Relaxed surfaces of NbV2 (Fd-3m)

Miller indices refer to the conventional cell with roughly a = 7.1 Å. A slab's termination, or an adsorbate's site, needn't be the most stable one. Unless it was free, the lattice is the bulk crystal's, which may come from another functional.

A (311) slab (20 Nb and 40 V atoms), relaxed in r2SCAN+rVV10:
60
Lattice="5.0273 0 0 0 16.6737 0 0 0 25.4983" pbc="T T F"
V 3.77 3.724 7.562
Nb 1.257 7.07 8.334
V 3.77 5.495 8.352
Nb 3.77 15.469 8.38
V 2.603 1.569 8.49
V 4.938 1.569 8.49
V 0.284 9.824 8.477
V 2.23 9.824 8.477
V 1.257 13.928 8.485
Nb 1.257 4.168 8.866
Nb 3.77 12.619 8.937
V 3.77 7.904 9.44
V 1.257 16.282 9.506
Nb 1.257 11.812 10.336
Nb 3.77 3.401 10.4
V 3.77 10.227 10.462
V 1.257 1.899 10.587
V 2.52 6.054 10.609
V 5.021 6.054 10.609
V 0.016 14.432 10.643
V 2.497 14.432 10.643
Nb 1.257 8.686 10.846
Nb 3.77 0.391 10.875
V 1.257 4.167 11.741
V 3.77 12.508 11.689
Nb 3.77 7.961 12.424
Nb 1.257 16.31 12.474
V 1.257 6.442 12.749
V 0 10.599 12.687
V 2.513 10.599 12.687
V 3.77 14.779 12.749
V 0 2.285 12.811
V 2.513 2.285 12.811
Nb 1.257 13.248 13.024
Nb 3.77 4.923 13.074
V 3.77 0.376 13.809
V 1.257 8.718 13.757
Nb 3.77 12.493 14.623
Nb 1.257 4.198 14.652
V 2.52 6.83 14.89
V 5.021 6.83 14.89
V 1.257 10.986 14.911
V 0.016 15.126 14.855
V 2.497 15.126 14.855
V 3.77 2.657 15.037
Nb 3.77 9.483 15.098
Nb 1.257 1.072 15.162
V 1.257 13.276 15.992
V 3.77 4.98 16.058
Nb 3.77 0.265 16.561
Nb 1.257 8.716 16.632
V 0.284 3.061 17.021
V 2.23 3.061 17.021
V 2.603 11.315 17.008
V 4.938 11.315 17.008
V 1.257 15.63 17.013
V 3.77 7.389 17.146
Nb 3.77 14.089 17.118
Nb 1.257 5.815 17.164
V 3.77 9.16 17.936

A (311) slab (10 Nb and 20 V atoms), relaxed in r2SCAN+rVV10 with the first 11 atoms held:
30
Lattice="5.0273 0 0 -2.5137 8.3368 0 0 0 24.6944" pbc="T T F"
V 1.257 1.895 10.605
V 0 6.063 10.605
V 2.514 6.063 10.605
Nb 3.77 0.379 10.873
V 1.257 4.168 11.677
Nb -1.257 7.958 12.481
V 0 2.274 12.749
V 2.514 2.274 12.749
V 1.257 6.442 12.749
Nb -1.257 4.926 13.017
V 3.77 0.379 13.821
V 3.77 3.703 7.559
Nb 1.257 7.147 8.329
V -1.257 5.509 8.352
V -0.093 1.527 8.498
V 2.606 1.527 8.498
Nb 1.257 4.189 8.84
V -1.257 7.92 9.506
Nb 3.77 3.402 10.37
Nb 1.257 4.187 14.609
V -0.021 6.801 14.859
V 2.535 6.801 14.859
V 3.77 2.663 14.99
Nb 1.257 1.085 15.128
V -1.257 4.95 16.035
Nb 3.77 0.311 16.55
V 0.313 3.006 17.018
V 2.2 3.006 17.018
V -1.257 7.339 17.014
Nb 1.257 5.795 17.096

A (111) slab (8 Nb and 16 V atoms), relaxed in r2SCAN+rVV10 with the first 8 atoms held:
24
Lattice="5.0273 0 0 -2.5137 4.3538 0 0 0 29.6598" pbc="T T F"
Nb 1.257 2.177 13.034
V -1.257 3.628 13.547
Nb 3.77 0.726 14.06
V 1.257 0.726 15.6
V 0 2.903 15.6
V 2.514 2.903 15.6
Nb 3.77 0.726 17.139
V 1.257 2.177 17.652
V 0.024 1.465 7.488
V 2.49 1.465 7.488
V 1.257 3.601 7.488
Nb -1.257 3.628 8.911
V 3.77 0.726 9.44
Nb 1.257 2.177 9.953
V 2.517 0.002 11.501
V 5.024 0.002 11.501
V 3.77 2.173 11.501
Nb -1.257 3.628 18.161
V -0.004 1.449 19.696
V 2.518 1.449 19.696
V 1.257 3.633 19.696
Nb -1.257 3.628 21.129
V 3.77 0.726 21.713
Nb 1.257 2.177 22.074

A (110) slab (10 Nb and 20 V atoms), relaxed in r2SCAN+rVV10 with the first 12 atoms held:
30
Lattice="5.0273 0 0 0 7.1097 0 0 0 26.0914" pbc="T T F"
Nb 1.257 0.889 11.16
V 0 3.555 11.16
V 2.514 3.555 11.16
Nb 3.77 6.221 11.16
V 3.77 1.777 12.417
V 1.257 5.332 12.417
V 0 0 13.674
V 2.514 0 13.674
Nb 1.257 2.666 13.674
Nb 3.77 4.444 13.674
V 3.77 1.777 14.931
V 1.257 5.332 14.931
V 3.77 2.029 7.534
V 1.257 5.081 7.534
V 0 0 8.602
V 2.514 0 8.602
Nb 1.257 2.643 8.749
Nb 3.77 4.466 8.749
V 3.77 1.755 9.857
V 1.257 5.354 9.857
Nb 1.257 0.876 16.225
V 0 3.555 16.162
V 2.514 3.555 16.162
Nb 3.77 6.233 16.225
V 3.77 1.799 17.491
V 1.257 5.311 17.491
Nb 1.257 2.66 18.541
Nb 3.77 4.45 18.541
V 0 0 18.676
V 2.514 0 18.676

A (100) slab (16 Nb and 32 V atoms), relaxed in r2SCAN+rVV10:
48
Lattice="5.0273 0 0 0 10.0546 0 0 0 28.9994" pbc="T T F"
V 1.563 6.284 7.515
V 3.464 6.284 7.515
Nb 2.514 3.757 8.453
Nb 2.514 8.812 8.453
V 0 0.132 9.121
V 0 2.381 9.121
V 0 5.019 9.141
V 0 7.549 9.141
Nb 2.514 1.257 10.095
Nb 2.514 6.284 10.122
V 1.245 3.763 10.922
V 3.782 3.763 10.922
V 1.245 8.805 10.922
V 3.782 8.805 10.922
Nb 0 1.257 11.808
Nb 0 6.284 11.808
V 2.514 0.002 12.713
V 2.514 2.511 12.713
V 2.514 5.032 12.723
V 2.514 7.536 12.723
Nb 0 3.767 13.599
Nb 0 8.801 13.599
V 1.262 1.257 14.5
V 3.766 1.257 14.5
V 1.252 6.284 14.499
V 3.775 6.284 14.499
Nb 2.514 3.774 15.4
Nb 2.514 8.795 15.4
V 0 0.005 16.277
V 0 2.509 16.277
V 0 5.03 16.287
V 0 7.539 16.287
Nb 2.514 1.257 17.192
Nb 2.514 6.284 17.192
V 1.269 3.778 18.077
V 3.759 3.778 18.077
V 1.269 8.79 18.077
V 3.759 8.79 18.077
Nb 0 1.257 18.877
Nb 0 6.284 18.904
V 2.514 2.522 19.858
V 2.514 5.16 19.878
V 2.514 7.409 19.878
V 2.514 10.047 19.858
Nb 0 3.784 20.546
Nb 0 8.784 20.546
V 0.951 1.257 21.485
V 4.077 1.257 21.485

A (211) slab (32 Nb and 64 V atoms), relaxed in r2SCAN+rVV10:
96
Lattice="5.0273 0 0 0 24.6287 0 0 0 26.3901" pbc="T T F"
V 0.034 2.256 7.605
V 2.48 2.256 7.605
V 1.257 0.035 8.073
V 3.77 6.076 8.139
V 3.77 18.388 8.134
Nb 1.257 7.652 8.305
V 1.257 12.62 8.32
Nb 1.257 17.044 8.332
Nb 1.257 19.854 8.253
Nb 1.257 4.722 8.353
V 0.082 22.581 8.785
V 2.432 22.581 8.785
V 0.088 10.337 8.867
V 2.426 10.337 8.867
Nb 3.77 0.5 9.477
V 3.77 8.225 9.549
V 1.257 14.244 9.48
V 3.77 20.481 9.477
V 1.257 2.07 9.572
Nb 3.77 3.671 9.624
Nb 3.77 15.968 9.637
Nb 3.77 12.795 9.692
V 2.528 6.216 10.358
V 5.013 6.216 10.358
V 2.528 18.463 10.357
V 5.013 18.463 10.357
Nb 1.257 21.028 10.948
V 3.77 22.577 10.898
Nb 1.257 24.107 10.936
Nb 1.257 8.755 11.041
V 3.77 10.264 11.008
V 1.257 16.388 11.004
V 1.257 4.145 11.089
Nb 1.257 11.785 11.069
V 2.517 2.04 11.716
V 5.024 2.04 11.716
V 0.001 14.351 11.747
V 2.513 14.351 11.747
Nb 3.77 20.029 12.429
V 3.77 24.603 12.4
Nb 3.77 4.64 12.483
V 1.257 6.199 12.514
Nb 3.77 7.731 12.505
V 3.77 12.294 12.527
Nb 3.77 16.927 12.476
V 1.257 18.475 12.486
V 2.516 22.58 13.133
V 5.025 22.58 13.133
V 0.002 10.258 13.257
V 2.511 10.258 13.257
Nb 1.257 0.478 13.885
V 3.77 2.011 13.876
Nb 1.257 3.569 13.907
V 3.77 14.363 13.904
Nb 1.257 15.911 13.914
V 1.257 20.544 13.863
V 1.257 8.236 13.99
Nb 1.257 12.809 13.961
V 2.515 18.487 14.643
V 5.026 18.487 14.643
V 0.003 6.169 14.674
V 2.51 6.169 14.674
V 3.77 4.064 15.301
Nb 3.77 21.053 15.321
Nb 3.77 24.084 15.349
Nb 3.77 11.81 15.442
V 3.77 16.451 15.386
V 1.257 22.574 15.382
Nb 3.77 8.731 15.454
V 1.257 10.262 15.492
V 0.014 1.993 16.033
V 2.499 1.993 16.033
V 0.014 14.375 16.033
V 2.5 14.375 16.033
Nb 1.257 20.043 16.698
Nb 1.257 4.539 16.766
V 3.77 6.14 16.818
Nb 1.257 16.87 16.753
V 1.257 24.613 16.841
Nb 1.257 7.71 16.913
V 1.257 12.357 16.913
V 3.77 18.594 16.91
V 2.601 22.501 17.523
V 4.94 22.501 17.523
V 2.596 10.258 17.606
V 4.945 10.258 17.606
Nb 3.77 3.487 18.037
Nb 3.77 0.557 18.085
Nb 3.77 12.984 18.137
Nb 3.77 15.794 18.058
V 3.77 20.218 18.07
V 1.257 2.134 18.251
V 3.77 8.174 18.317
V 1.257 14.45 18.256
V 2.548 5.953 18.785
V 4.993 5.953 18.785

A (331) slab (28 Nb and 56 V atoms), relaxed in r2SCAN+rVV10 with the first 30 atoms held:
84
Lattice="5.0273 0 0 0 21.9135 0 0 0 26.1975" pbc="T T F"
Nb 1.257 2.018 11.264
Nb 3.77 12.975 11.264
V 1.257 6.632 11.468
V 3.77 17.588 11.468
Nb 3.77 0.288 11.672
Nb 1.257 11.245 11.672
V 3.77 3.172 12.283
V 0 8.65 12.283
V 2.514 8.65 12.283
V 1.257 14.128 12.283
V 0 19.607 12.283
V 2.514 19.607 12.283
Nb 3.77 6.055 12.895
Nb 1.257 17.012 12.895
V 3.77 10.668 13.099
V 1.257 21.625 13.099
Nb 1.257 4.325 13.303
Nb 3.77 15.282 13.303
V 0 1.73 13.914
V 2.514 1.73 13.914
V 1.257 7.208 13.914
V 0 12.687 13.914
V 2.514 12.687 13.914
V 3.77 18.165 13.914
Nb 1.257 10.092 14.526
Nb 3.77 21.049 14.526
V 3.77 3.748 14.73
V 1.257 14.705 14.73
Nb 3.77 8.362 14.934
Nb 1.257 19.319 14.934
V 3.77 2.128 7.509
V 2.641 7.406 7.564
V 4.899 7.406 7.564
Nb 3.77 4.835 8.163
V 3.77 9.52 8.193
Nb 1.257 15.86 8.293
V 1.257 20.165 8.412
Nb 1.257 3.14 8.556
Nb 3.77 14.294 8.591
V 0.013 0.55 8.985
V 2.5 0.55 8.985
V 1.257 6.086 8.968
V 2.548 11.573 9.033
V 4.993 11.573 9.033
V 3.77 17.073 8.988
Nb 1.257 8.947 9.587
Nb 3.77 19.911 9.706
V 3.77 2.544 9.846
V 1.257 13.525 9.836
Nb 3.77 7.213 10.07
Nb 1.257 18.092 10.099
V 3.77 10.094 10.633
V 1.257 21.047 10.589
V 2.519 4.633 10.667
V 5.022 4.633 10.667
V 2.525 15.562 10.711
V 5.016 15.562 10.711
V 2.514 5.783 15.513
V 5.027 5.783 15.513
V 0.007 16.709 15.511
V 2.507 16.709 15.511
V 1.257 0.301 15.611
V 3.77 11.251 15.555
Nb 1.257 3.202 16.115
Nb 3.77 14.176 16.114
V 3.77 18.768 16.309
V 1.257 7.844 16.387
Nb 1.257 12.346 16.492
Nb 3.77 1.501 16.625
V 3.77 4.374 17.212
V 2.575 9.815 17.194
V 4.966 9.815 17.194
V 1.257 15.198 17.18
V 2.518 20.725 17.189
V 5.023 20.725 17.189
Nb 1.257 18.09 17.609
Nb 3.77 7.194 17.653
V 3.77 12.095 17.785
V 1.257 0.917 18.017
Nb 1.257 5.543 18.01
Nb 3.77 16.479 17.996
V 0.135 3.046 18.644
V 2.379 3.046 18.644
V 3.77 19.022 18.649

A (210) slab (28 Nb and 56 V atoms), relaxed in r2SCAN+rVV10:
84
Lattice="8.7076 0 0 -2.9025 12.9805 0 0 0 25.9084" pbc="T T F"
V 3.589 0.159 7.546
V 8.093 0.048 7.57
Nb 2.798 11.463 7.982
Nb -0.147 4.786 8.129
V 5.747 11.273 8.068
V 5.822 1.236 8.189
V 2.855 4.799 8.343
V 0.211 7.893 8.308
Nb 0.046 10.734 8.743
Nb 5.801 4.238 8.767
V 3.669 2.273 8.922
V 2.06 8.595 8.899
V 6.588 8.783 8.923
V 7.874 2.238 8.963
Nb 1.499 0.285 9.417
Nb 4.399 6.803 9.466
V 1.445 3.209 9.681
V -1.455 6.551 9.718
V 4.336 9.73 9.719
V 4.366 0.035 9.842
Nb 1.425 6.134 10.216
Nb 4.323 12.654 10.215
V 3.634 4.221 10.509
V -2.177 10.7 10.513
V -0.734 4.207 10.615
V 2.18 10.678 10.593
Nb 5.806 2.274 10.978
Nb -0.006 8.759 10.977
V 0.007 1.926 11.341
V 2.913 8.41 11.318
V 5.815 5.219 11.399
V 0.01 11.668 11.418
Nb 2.897 1.621 11.746
Nb 5.824 8.125 11.706
V -0.717 6.177 12.168
V 3.645 6.154 12.16
V -2.183 12.633 12.156
V 2.171 12.651 12.207
Nb 1.451 4.21 12.532
Nb 4.348 10.706 12.528
V 1.459 7.143 12.945
V 7.248 0.645 12.963
V 4.354 3.894 12.954
V -1.451 10.384 12.954
Nb 7.256 3.579 13.377
Nb 1.457 10.063 13.38
V 0.717 1.611 13.74
V 5.063 1.634 13.748
V 3.634 8.117 13.701
V -0.719 8.136 13.752
Nb 5.81 6.167 14.163
Nb -0.019 12.644 14.202
V 2.892 2.569 14.509
V 5.795 9.101 14.49
V -0.007 5.862 14.567
V 2.892 12.359 14.59
Nb 2.901 5.515 14.93
Nb 5.811 12.01 14.931
V 0.734 3.581 15.293
V 3.625 10.091 15.315
V 5.074 3.567 15.399
V -0.726 10.069 15.396
Nb 7.282 1.654 15.693
Nb 1.482 8.114 15.694
V 4.342 7.753 16.067
V 1.455 1.238 16.19
V 7.262 4.579 16.227
V 1.469 11.039 16.189
Nb 4.309 0.985 16.442
Nb -1.499 7.503 16.492
V 0.834 5.55 16.945
V 5.039 5.516 16.986
V -0.783 11.986 16.985
V 3.745 12.174 17.01
Nb 2.907 3.55 17.142
Nb 5.759 10.035 17.165
V 5.852 2.989 17.566
V 5.594 12.875 17.601
V 2.886 6.552 17.719
Nb 0.147 3.003 17.78
V 0.058 9.496 17.84
Nb 3.007 9.306 17.927
V 0.615 7.74 18.338
V 5.118 7.629 18.362
